Relaxed point defects in InScHfO5 (Pnma)

Each is one defect in a periodic cell, named by the atoms that it adds and removes. Nearby atoms may have rearranged, and its site needn't be the most stable one. Unless it was free, the lattice is the bulk crystal's, which may come from another functional.

As in place of one Hf atom (AsHf15In16O80Sc16, charge +1), loosely relaxed in r2SCAN:
128
Lattice="7.4242 -7.0907 0 7.4242 7.0907 0 0 0 15.192" pbc="T T T"
O 6.353 -2.652 0.002
O 8.485 -0.9 0.001
O 6.373 0.886 0.021
O 13.805 0.891 0.027
O 8.483 2.675 0.002
O 6.354 4.428 0.004
O 4.424 -0.87 0.452
O 11.85 -0.877 0.476
O 4.429 2.647 0.451
O 11.846 2.656 0.477
Hf 4.563 -2.65 1.183
Hf 11.987 -2.661 1.182
Hf 4.549 0.889 1.221
Hf 12.004 0.89 1.225
In 8.216 -6.2 1.296
In 8.163 -2.644 1.312
In 8.204 0.891 1.303
In 8.165 4.427 1.311
O 10.249 -2.676 2.337
O 2.826 -2.635 2.34
O 2.818 0.891 2.399
O 10.256 0.89 2.36
O 7.974 -4.413 2.764
O 5.684 -2.65 2.806
O 7.979 -0.883 2.775
O 5.688 0.891 2.825
O 7.98 2.67 2.777
O 5.682 4.436 2.807
O 7.975 6.197 2.767
O 13.1 0.89 2.864
Sc 9.896 -4.336 3.63
Sc 2.471 -0.967 3.63
Sc 9.904 -0.832 3.711
Sc 9.907 2.624 3.71
Sc 6.193 -4.406 3.931
Sc 6.206 -0.881 3.934
Sc 13.621 -0.911 3.931
Sc 6.207 2.657 3.934
O 9.416 -2.658 4.826
O 4.241 -0.88 4.825
O 9.356 0.893 4.777
O 4.24 2.667 4.825
O 9.419 4.443 4.829
O 11.707 -0.831 4.863
O 1.923 0.894 4.881
O 11.706 2.614 4.865
O 6.756 -6.186 5.296
O 6.525 -2.661 5.267
O 6.522 0.898 5.304
O 6.526 4.444 5.27
In 11.825 -2.692 6.246
In 4.404 -2.612 6.25
In 4.436 0.895 6.221
As 8.344 -6.193 6.268
Hf 8.247 -2.753 6.418
Hf 8.286 0.892 6.425
In 11.987 0.893 6.416
Hf 8.249 4.543 6.42
O 7.951 -4.689 6.984
O 8.13 -0.936 7.041
O 8.136 2.722 7.045
O 7.94 6.481 6.969
O 2.499 0.894 7.411
O 4.677 -4.237 7.624
O 9.986 -2.806 7.606
O 12.107 -1.07 7.621
O 4.784 -0.822 7.607
O 10.1 0.891 7.603
O 4.784 2.611 7.61
O 9.986 4.599 7.606
O 6.836 -2.718 8.061
O 6.89 0.893 8.144
O 13.583 0.895 8.106
O 6.848 4.504 8.069
Hf 6.533 -4.461 8.824
Hf 6.605 -0.913 8.753
Hf 13.961 -0.841 8.823
Hf 6.604 2.697 8.756
In 10.364 -0.929 8.912
In 2.969 -0.844 8.937
In 2.962 2.631 8.933
In 10.357 2.709 8.91
O 8.303 -4.528 9.875
O 8.346 -0.926 9.904
O 0.883 -0.749 9.862
O 8.347 2.703 9.906
O 3.224 0.894 10.276
O 5.45 -4.375 10.44
O 10.596 -2.69 10.364
O 3.167 -2.624 10.364
O 5.501 -0.91 10.385
O 12.875 -0.939 10.438
O 10.608 0.887 10.369
O 5.505 2.687 10.387
Sc 8.681 -2.651 11.29
Sc 1.245 0.883 11.273
Sc 8.69 0.876 11.257
Sc 8.68 4.402 11.299
Sc 4.963 -2.631 11.525
Sc 5.007 0.89 11.503
Sc 12.375 0.887 11.533
Sc 4.966 4.408 11.525
O 6.905 -6.204 12.423
O 9.203 -4.432 12.37
O 6.894 -2.654 12.44
O 1.776 -0.889 12.369
O 9.194 -0.885 12.386
O 6.912 0.886 12.422
O 9.195 2.658 12.386
O 6.893 4.424 12.442
O 4.617 -0.837 12.862
O 12.045 -0.848 12.89
O 4.618 2.607 12.862
O 12.044 2.625 12.892
In 6.67 -4.432 13.887
In 6.674 -0.879 13.89
In 6.671 2.65 13.894
In 6.668 6.205 13.89
Hf 2.88 -0.874 14.007
Hf 10.31 -0.875 14.017
Hf 2.882 2.65 14.007
Hf 10.311 2.65 14.02
O 3.025 -2.654 14.725
O 10.458 -2.66 14.722
O 2.931 0.889 14.807
O 10.389 0.888 14.801
O 8.482 -4.402 15.186
O 1.055 -0.909 15.186

As in place of one Hf atom (AsHf15In16O80Sc16, charge -1), loosely relaxed in r2SCAN:
128
Lattice="7.4242 -7.0907 0 7.4242 7.0907 0 0 0 15.192" pbc="T T T"
O 6.349 -2.67 0.012
O 1.059 -0.927 0.028
O 8.47 -0.905 0.023
O 13.787 0.865 0.018
O 8.489 2.661 0.009
O 11.864 -0.915 0.423
O 4.428 -0.887 0.453
O 4.466 2.642 0.474
O 11.824 2.636 0.451
Hf 4.543 -2.674 1.181
Hf 12.001 -2.67 1.215
Hf 4.57 0.866 1.235
Hf 11.949 0.857 1.182
In 8.194 -6.219 1.305
In 8.168 -2.689 1.304
In 8.173 0.857 1.332
In 8.128 4.411 1.355
O 10.226 0.833 2.332
O 10.229 4.401 2.305
O 10.286 -2.697 2.382
O 2.856 0.858 2.386
O 7.983 -4.467 2.737
O 5.672 -2.66 2.791
O 7.983 -0.961 2.78
O 5.749 0.829 2.812
O 13.106 0.859 2.759
O 7.983 2.611 2.773
O 5.776 4.374 2.77
O 7.989 6.202 2.773
Sc 9.887 -4.417 3.682
Sc 2.49 -0.972 3.667
Sc 9.872 -0.97 3.739
Sc 9.906 2.599 3.707
Sc 6.192 -4.468 3.933
Sc 6.234 -0.969 3.955
Sc 13.656 -0.802 3.958
Sc 6.245 2.644 3.956
O 4.296 -0.973 4.845
O 11.682 -0.9 4.782
O 1.993 0.765 4.83
O 9.4 0.827 4.813
O 4.291 2.626 4.78
O 11.666 2.635 4.803
O 9.39 4.407 4.776
O 9.371 -2.791 4.86
O 6.505 -6.195 5.192
O 6.596 -2.838 5.259
O 6.536 0.815 5.313
O 6.543 4.484 5.281
In 11.956 -2.613 6.179
In 4.459 0.884 6.172
As 8.439 -5.994 6.279
In 4.541 -2.662 6.338
In 11.936 0.897 6.284
Hf 8.325 4.574 6.418
Hf 8.308 0.831 6.452
Hf 8.283 -2.885 6.565
O 0.657 -0.55 6.787
O 8.021 2.705 6.898
O 8.041 -1.033 7.026
O 10.258 -2.546 7.415
O 2.634 0.965 7.411
O 12.285 -0.848 7.562
O 4.764 -0.702 7.625
O 10.034 0.832 7.641
O 12.047 2.634 7.574
O 4.904 2.676 7.551
O 10.059 4.561 7.606
O 6.391 -2.702 7.845
O 6.657 -6.015 8.026
O 7.021 4.582 8.135
O 8.463 -4.023 8.201
O 7.021 0.88 8.264
Hf 6.575 -0.938 8.73
Hf 14.029 -0.71 8.73
Hf 6.662 2.737 8.7
In 3.052 2.724 8.789
Hf 6.52 -4.353 8.904
In 10.408 -0.929 8.895
In 2.947 -0.762 8.901
In 10.455 2.681 9.013
O 8.281 -1.089 9.889
O 0.914 -0.693 9.87
O 8.41 2.729 9.868
O 5.042 -4.383 10.301
O 10.574 -2.717 10.298
O 12.898 -0.854 10.343
O 3.154 1.021 10.262
O 5.537 2.713 10.336
O 3.11 -2.486 10.404
O 5.46 -0.887 10.367
O 10.53 0.754 10.403
O 7.722 -4.468 10.512
Sc 8.634 0.838 11.241
Sc 8.647 4.472 11.243
Sc 8.589 -2.734 11.303
Sc 1.172 0.959 11.318
Sc 4.888 -2.587 11.524
Sc 4.959 0.939 11.46
Sc 12.329 0.885 11.519
Sc 4.965 4.451 11.463
O 9.283 -4.428 12.421
O 1.674 -0.867 12.423
O 9.084 -0.887 12.42
O 6.861 0.897 12.39
O 9.135 2.648 12.365
O 6.867 4.446 12.399
O 6.818 -6.248 12.488
O 6.809 -2.627 12.482
O 11.967 -0.934 12.809
O 4.551 -0.798 12.826
O 4.633 2.654 12.847
O 12.019 2.622 12.868
In 6.616 -4.447 13.913
In 6.663 -0.883 13.875
In 6.681 2.652 13.858
In 6.674 6.192 13.878
Hf 2.846 -0.864 14.006
Hf 10.274 -0.919 13.995
Hf 10.266 2.64 13.982
Hf 2.927 2.648 14.051
O 3.063 -2.66 14.651
O 10.412 0.858 14.712
O 10.394 -2.673 14.804
O 2.954 0.885 14.828
O 8.466 -4.438 15.173
O 6.376 0.876 15.176
O 6.362 4.417 15.157

As in place of one Hf atom (AsHf15In16O80Sc16, charge +1), loosely relaxed in HSE06:
128
Lattice="7.4242 -7.0907 0 7.4242 7.0907 0 0 0 15.192" pbc="T T T"
O 6.356 -2.649 0.018
O 6.375 0.891 0.033
O 13.804 0.894 0.038
O 6.356 4.429 0.019
O 4.413 -0.869 0.464
O 11.835 -0.878 0.489
O 4.411 2.648 0.466
O 11.829 2.658 0.493
Hf 11.983 -2.66 1.188
Hf 4.559 -2.648 1.189
Hf 4.541 0.889 1.227
Hf 11.993 0.89 1.229
In 8.21 -6.2 1.292
In 8.167 -2.646 1.306
In 8.202 0.889 1.301
In 8.168 4.427 1.306
O 10.235 -2.673 2.328
O 2.809 -2.638 2.33
O 2.8 0.892 2.385
O 10.238 0.888 2.352
O 7.958 -4.409 2.752
O 5.654 -2.646 2.825
O 7.964 -0.887 2.77
O 5.663 0.89 2.839
O 7.965 2.667 2.77
O 5.654 4.434 2.824
O 7.96 6.191 2.756
O 13.083 0.89 2.869
Sc 9.876 -4.335 3.624
Sc 2.45 -0.969 3.624
Sc 9.884 -0.839 3.71
Sc 9.885 2.627 3.712
Sc 6.181 -4.409 3.941
Sc 6.192 -0.884 3.941
Sc 13.604 -0.905 3.938
Sc 6.193 2.663 3.941
O 9.384 -2.661 4.807
O 4.224 -0.887 4.838
O 1.895 0.902 4.845
O 9.343 0.895 4.773
O 4.226 2.671 4.835
O 9.384 4.445 4.808
O 11.692 -0.827 4.879
O 11.695 2.605 4.881
O 6.761 -6.191 5.292
O 6.509 -2.671 5.28
O 6.512 0.896 5.314
O 6.506 4.455 5.281
As 8.351 -6.192 6.25
In 4.441 0.894 6.226
In 11.826 -2.698 6.253
In 4.404 -2.609 6.254
Hf 8.243 -2.762 6.421
Hf 8.284 0.894 6.428
In 11.963 0.893 6.422
Hf 8.242 4.549 6.421
O 7.941 -4.703 6.973
O 8.109 -0.94 7.022
O 8.118 2.727 7.029
O 7.945 6.494 6.963
O 2.509 0.894 7.36
O 4.666 -4.205 7.647
O 9.981 -2.832 7.588
O 12.086 -1.099 7.644
O 4.798 -0.817 7.623
O 10.104 0.895 7.598
O 4.794 2.6 7.627
O 9.982 4.623 7.586
O 6.871 -2.73 8.09
O 13.528 0.893 8.085
O 6.863 4.513 8.085
O 6.928 0.892 8.171
Hf 6.532 -4.475 8.818
Hf 6.612 -0.919 8.75
Hf 13.956 -0.831 8.817
Hf 6.611 2.701 8.753
In 10.367 -0.932 8.923
In 2.96 -0.84 8.92
In 2.96 2.625 8.922
In 10.365 2.715 8.921
O 8.304 -4.559 9.863
O 8.372 -0.932 9.894
O 0.878 -0.732 9.852
O 8.368 2.709 9.898
O 3.242 0.89 10.246
O 5.463 -4.379 10.443
O 10.61 -2.695 10.359
O 3.177 -2.612 10.358
O 5.543 -0.91 10.404
O 12.899 -0.934 10.448
O 10.621 0.887 10.375
O 5.541 2.68 10.404
Sc 8.696 -2.647 11.286
Sc 1.256 0.883 11.27
Sc 8.711 0.878 11.258
Sc 8.694 4.405 11.293
Sc 4.986 -2.627 11.524
Sc 5.034 0.889 11.505
Sc 12.39 0.889 11.545
Sc 4.99 4.405 11.524
O 6.915 -6.201 12.431
O 9.229 -4.435 12.355
O 1.798 -0.887 12.355
O 9.219 -0.892 12.373
O 6.928 0.883 12.432
O 9.219 2.66 12.375
O 6.909 -2.653 12.45
O 6.909 4.425 12.453
O 12.062 -0.853 12.899
O 4.633 -0.838 12.869
O 4.639 2.61 12.872
O 12.062 2.63 12.901
In 6.671 -4.428 13.894
In 6.674 -0.876 13.898
In 6.675 2.654 13.9
In 6.668 6.209 13.896
Hf 2.886 -0.871 14.002
Hf 10.317 -0.875 14.015
Hf 2.89 2.648 14.004
Hf 10.319 2.652 14.019
O 10.47 -2.662 14.708
O 3.04 -2.65 14.711
O 2.946 0.889 14.795
O 10.408 0.888 14.783
O 8.482 -4.403 15.17
O 1.054 -0.907 15.171
O 8.486 -0.899 15.183
O 8.486 2.674 15.184

As in place of one Hf atom (AsHf15In16O80Sc16, charge -1), relaxed in HSE06:
128
Lattice="7.4242 -7.0907 0 7.4242 7.0907 0 0 0 15.192" pbc="T T T"
O 6.349 -2.685 0.029
O 8.464 -0.913 0
O 6.382 0.88 0.004
O 13.769 0.866 0.02
O 6.36 4.43 -0.001
O 11.828 -0.92 0.442
O 4.431 -0.888 0.452
O 4.461 2.641 0.48
O 11.78 2.638 0.473
Hf 4.537 -2.671 1.183
Hf 11.984 -2.675 1.225
Hf 4.553 0.863 1.236
Hf 11.931 0.855 1.181
In 8.165 -6.228 1.313
In 8.166 -2.7 1.302
In 8.177 0.856 1.317
In 8.139 4.418 1.335
O 10.198 0.84 2.315
O 10.204 4.421 2.286
O 10.248 -2.711 2.371
O 2.831 0.853 2.368
O 7.955 -4.482 2.734
O 7.958 2.614 2.747
O 5.631 -2.654 2.809
O 7.962 -0.971 2.767
O 5.708 0.827 2.829
O 13.076 0.854 2.755
O 5.711 4.358 2.805
O 7.958 6.195 2.756
Sc 9.858 -4.43 3.676
Sc 2.463 -0.981 3.664
Sc 9.844 -0.979 3.737
Sc 9.871 2.597 3.71
Sc 6.206 -0.975 3.946
Sc 6.22 2.644 3.941
Sc 6.147 -4.495 3.958
Sc 13.616 -0.792 3.979
O 9.323 -2.81 4.842
O 11.639 -0.924 4.785
O 1.967 0.759 4.804
O 9.358 0.825 4.788
O 4.273 2.618 4.801
O 11.616 2.654 4.813
O 9.343 4.411 4.752
O 4.282 -0.981 4.865
O 13.804 0.9 5.194
O 6.557 -2.85 5.278
O 6.527 0.818 5.315
O 6.52 4.503 5.302
In 11.947 -2.616 6.179
In 4.497 0.88 6.172
As 8.515 -6.004 6.309
In 4.531 -2.675 6.341
In 11.93 0.898 6.31
Hf 8.322 4.578 6.419
Hf 8.309 0.836 6.451
Hf 8.259 -2.885 6.556
O 0.642 -0.548 6.779
O 8.001 2.708 6.877
O 7.997 -1.03 6.994
O 10.236 -2.537 7.388
O 2.644 0.97 7.358
O 2.654 -2.498 7.569
O 12.286 -0.868 7.595
O 10.043 0.804 7.605
O 12.035 2.635 7.601
O 4.902 2.69 7.586
O 4.765 -0.664 7.663
O 6.385 -2.697 7.867
O 6.655 -6.022 8.078
O 8.464 -4.043 8.17
O 7.078 4.579 8.17
O 7.056 0.885 8.275
Hf 6.582 -0.925 8.725
Hf 14.031 -0.721 8.742
Hf 6.683 2.737 8.7
In 3.055 2.741 8.782
Hf 6.533 -4.35 8.918
In 10.402 -0.938 8.884
In 2.961 -0.772 8.91
In 10.485 2.668 9.044
O 8.303 -1.108 9.868
O 0.943 -0.679 9.859
O 8.45 2.724 9.856
O 3.184 1.033 10.219
O 5.069 -4.383 10.327
O 10.612 -2.712 10.279
O 3.137 -2.493 10.393
O 5.497 -0.885 10.386
O 12.944 -0.863 10.379
O 10.558 0.753 10.384
O 5.6 2.713 10.362
O 7.753 -4.441 10.504
Sc 8.678 4.481 11.244
Sc 8.615 -2.717 11.302
Sc 8.666 0.857 11.252
Sc 1.194 0.972 11.307
Sc 4.918 -2.574 11.534
Sc 5.002 0.943 11.458
Sc 12.356 0.877 11.529
Sc 5.002 4.444 11.468
O 9.195 2.65 12.336
O 9.329 -4.429 12.396
O 1.73 -0.854 12.386
O 9.137 -0.88 12.389
O 6.888 0.904 12.4
O 6.899 4.452 12.42
O 6.846 -6.239 12.485
O 6.833 -2.612 12.491
O 11.999 -0.934 12.831
O 4.581 -0.794 12.835
O 12.05 2.617 12.888
O 4.659 2.657 12.858
In 6.621 -4.45 13.918
In 6.653 -0.882 13.894
In 6.673 2.661 13.881
In 6.664 6.197 13.886
Hf 2.854 -0.858 13.998
Hf 10.279 -0.927 13.995
Hf 2.933 2.645 14.045
Hf 10.281 2.644 13.983
O 3.073 -2.652 14.633
O 10.414 0.855 14.689
O 10.395 -2.682 14.796
O 2.981 0.884 14.814
O 8.464 -4.456 15.159
O 1.054 -0.915 15.186
O 8.486 2.667 15.167

As in place of one Hf atom (AsHf15In16O80Sc16, atomic moments summing to 0.8 μB), loosely relaxed in HSE06:
128
Lattice="7.4242 -7.0907 0 7.4242 7.0907 0 0 0 15.192" pbc="T T T"
O 8.48 -0.913 0.003
O 6.392 0.893 0.023
O 8.483 2.692 0.003
O 13.797 0.895 0.054
O 4.424 -0.863 0.455
O 11.818 -0.88 0.512
O 4.424 2.644 0.456
O 11.813 2.661 0.513
Hf 11.99 -2.669 1.19
Hf 4.564 -2.64 1.19
Hf 4.559 0.89 1.224
Hf 11.979 0.891 1.24
In 8.217 -6.199 1.288
In 8.127 -2.653 1.331
In 8.207 0.889 1.317
In 8.126 4.434 1.331
O 10.25 -2.698 2.323
O 2.821 -2.617 2.322
O 2.821 0.889 2.382
O 10.226 0.888 2.353
O 7.97 -4.432 2.73
O 7.969 6.212 2.729
O 5.747 -2.617 2.762
O 7.987 -0.887 2.77
O 5.695 0.888 2.823
O 7.986 2.661 2.769
O 5.751 4.393 2.761
O 13.04 0.893 2.894
Sc 9.888 -4.349 3.62
Sc 2.462 -0.963 3.619
Sc 9.909 -0.871 3.708
Sc 9.905 2.652 3.709
Sc 6.18 -4.412 3.946
Sc 6.218 -0.89 3.935
Sc 13.604 -0.901 3.943
Sc 6.221 2.665 3.937
O 11.685 -1.072 4.736
O 11.682 2.86 4.734
O 9.357 -2.716 4.798
O 4.254 -0.878 4.808
O 9.424 0.888 4.817
O 4.255 2.655 4.807
O 9.347 4.499 4.795
O 2.046 0.889 4.909
O 6.929 -6.198 5.142
O 6.519 -2.662 5.277
O 6.532 0.89 5.309
O 6.515 4.443 5.278
In 11.825 -2.715 6.232
In 4.4 -2.593 6.232
As 0.948 0.892 6.229
In 4.423 0.89 6.193
Hf 8.239 -2.782 6.422
Hf 8.295 0.892 6.426
Hf 8.236 4.564 6.423
In 11.873 0.894 6.511
O 7.915 -4.729 6.969
O 8.104 -0.948 6.996
O 8.109 2.73 6.998
O 7.92 6.512 6.97
O 2.512 0.89 7.408
O 9.973 -2.855 7.579
O 4.806 -0.809 7.607
O 4.8 2.591 7.606
O 9.972 4.641 7.578
O 4.656 -4.129 7.716
O 12.076 -1.171 7.713
O 10.019 0.892 7.74
O 6.916 -2.73 8.111
O 6.906 4.512 8.106
O 6.96 0.89 8.191
O 13.506 0.892 8.154
Hf 6.604 -0.919 8.74
Hf 6.601 2.7 8.737
Hf 6.509 -4.467 8.837
Hf 13.933 -0.84 8.834
In 2.951 -0.834 8.914
In 2.952 2.617 8.914
In 10.341 -0.957 8.953
In 10.337 2.743 8.95
O 8.299 -4.548 9.88
O 8.353 -0.938 9.914
O 0.872 -0.751 9.875
O 8.346 2.722 9.913
O 3.231 0.89 10.26
O 10.597 -2.705 10.37
O 3.167 -2.601 10.371
O 5.526 -0.905 10.387
O 10.616 0.89 10.444
O 5.524 2.681 10.386
O 5.468 -4.369 10.475
O 12.901 -0.938 10.477
Sc 8.68 -2.658 11.293
Sc 1.242 0.888 11.269
Sc 8.711 0.885 11.264
Sc 8.677 4.428 11.297
Sc 4.978 -2.618 11.527
Sc 5.025 0.891 11.502
Sc 4.981 4.402 11.526
Sc 12.38 0.892 11.554
O 9.222 -4.437 12.361
O 6.896 -2.645 12.439
O 1.793 -0.877 12.36
O 9.197 -0.897 12.391
O 6.92 0.89 12.428
O 9.196 2.676 12.392
O 6.896 4.428 12.441
O 6.913 -6.197 12.451
O 4.626 -0.827 12.861
O 12.051 -0.846 12.912
O 4.632 2.606 12.861
O 12.053 2.63 12.913
In 6.664 -4.43 13.894
In 6.679 -0.874 13.892
In 6.682 2.658 13.892
In 6.66 6.217 13.897
Hf 2.881 -0.863 14.005
Hf 10.304 -0.876 14.024
Hf 2.886 2.645 14.006
Hf 10.306 2.658 14.024
O 10.492 -2.664 14.692
O 3.066 -2.642 14.692
O 2.941 0.89 14.805
O 10.397 0.89 14.784
O 8.478 -4.397 15.163
O 6.345 -2.654 15.176
O 1.05 -0.912 15.164
O 6.347 4.438 15.175
